Relaxed surfaces of CsPrS2 (R-3m)

Miller indices refer to the conventional cell with roughly a = 4.2 Å, c = 24.0 Å. A slab's termination, or an adsorbate's site, needn't be the most stable one. Unless it was free, the lattice is the bulk crystal's, which may come from another functional.

A (10-14) slab (5 Cs, 5 Pr and 10 S atoms), relaxed in r2SCAN+rVV10:
20
Lattice="4.2443 0 0 0 9.4321 0 0 0 29.4437" pbc="T T F"
Cs 2.122 3.629 8.171
S 0 6.48 8.271
S 0 0.854 8.678
Pr 2.122 8.29 8.663
S 2.122 8.411 11.407
Pr 0 0.969 11.547
Cs 0 5.607 11.611
S 2.122 2.881 11.807
S 0 0.872 14.439
Pr 2.122 2.806 14.722
Cs 2.122 7.522 14.722
S 0 4.74 15.005
S 2.122 2.731 17.637
Cs 0 0.006 17.833
Pr 0 4.643 17.897
S 2.122 6.633 18.037
S 0 4.758 20.766
Pr 2.122 6.755 20.781
S 0 8.565 21.173
Cs 2.122 1.983 21.273

A (0001) slab (4 Cs, 4 Pr and 8 S atoms), relaxed in r2SCAN+rVV10:
16
Lattice="4.2443 0 0 0 7.3514 0 0 0 32.4978" pbc="T T F"
Cs 0 0.049 8.516
S 0 2.412 10.717
S 2.122 6.162 10.653
Pr 0 4.873 12.172
Pr 2.122 1.239 12.259
S 2.122 3.706 13.733
S 0 7.311 13.763
Cs 2.122 6.115 16.244
Cs 0 2.462 16.254
S 2.122 1.266 18.735
S 0 4.87 18.765
Pr 0 7.337 20.238
Pr 2.122 3.703 20.326
S 0 2.415 21.845
S 2.122 6.164 21.781
Cs 2.122 1.176 23.982

A (10-17) slab (12 Cs, 12 Pr and 24 S atoms), relaxed in r2SCAN+rVV10:
48
Lattice="8.4886 0 0 -2.1222 11.7688 0 0 0 31.482" pbc="T T F"
Cs 6.367 11.314 8.112
S -0.038 9.036 9.204
S 4.283 9.035 9.204
Pr 2.12 7.182 9.674
S 0.02 5.278 9.791
S 4.225 5.301 9.805
Pr 6.37 7.124 9.757
Cs 2.165 2.678 10.615
Cs 6.321 2.667 10.599
S 0 0.113 11.597
S 4.244 0.111 11.694
Pr 0.014 9.968 11.913
Pr 4.23 9.966 11.911
S 2.121 8.003 12.295
S 6.368 8.006 12.356
Cs 0.012 5.349 13.279
Cs 4.232 5.359 13.29
S 2.125 2.764 14.215
S 6.364 2.763 14.183
Pr -0.001 0.831 14.454
Pr 4.246 0.817 14.476
S -0.012 10.652 14.723
S 4.257 10.65 14.722
Cs 2.119 8.031 15.724
Cs 6.369 8.042 15.758
S 0.012 5.42 16.759
S 4.232 5.422 16.76
Pr 2.123 3.473 17.028
Pr 6.365 3.487 17.006
S -0.003 1.54 17.267
S 4.247 1.54 17.299
Cs -0.012 10.723 18.203
Cs 4.256 10.713 18.192
S 2.121 8.066 19.126
S 6.368 8.069 19.187
Pr -0.014 6.104 19.569
Pr 4.258 6.106 19.571
S 6.366 4.192 19.788
S 2.122 4.19 19.885
Cs -0.043 1.626 20.867
Cs 4.29 1.636 20.883
Pr 2.119 8.948 21.725
S -0.02 10.794 21.691
S 4.264 10.772 21.677
Pr 6.368 8.89 21.808
S 0.038 7.036 22.278
S 4.205 7.037 22.278
Cs 2.121 4.758 23.37

A (10-11) slab (8 Cs, 8 Pr and 16 S atoms), relaxed in r2SCAN+rVV10:
32
Lattice="8.4232 0 0 2.1386 8.2148 0 0 0 30.9157" pbc="T T F"
Cs 2.471 8.148 7.955
S 3.173 1.32 9.042
S 4.244 5.524 9.048
Pr 5.039 3.085 10.135
Pr 6.185 7.152 10.184
S 6.377 0.56 10.902
S 7.362 4.631 10.989
Cs 1.005 1.983 11.692
Cs 2.04 5.991 11.687
S 4.127 3.3 12.722
S 5.204 7.429 12.735
Pr 5.328 0.811 13.633
Pr 6.365 4.917 13.651
S 7.45 2.448 14.643
S 8.532 6.549 14.607
Cs 2.137 3.824 15.463
Cs 3.21 7.942 15.453
S 4.181 1.103 16.272
S 5.238 5.217 16.309
Pr 6.303 2.74 17.283
Pr 7.404 6.848 17.265
S 7.504 0.251 18.194
S 8.566 4.337 18.18
Cs 2.203 1.568 19.223
Cs 3.307 5.774 19.229
S 6.408 7.135 19.927
S 5.254 2.99 20.013
Pr 7.585 4.613 20.732
Pr 6.592 0.465 20.781
S 8.458 2.23 21.874
S 9.526 6.242 21.868
Cs 2.876 3.617 22.96
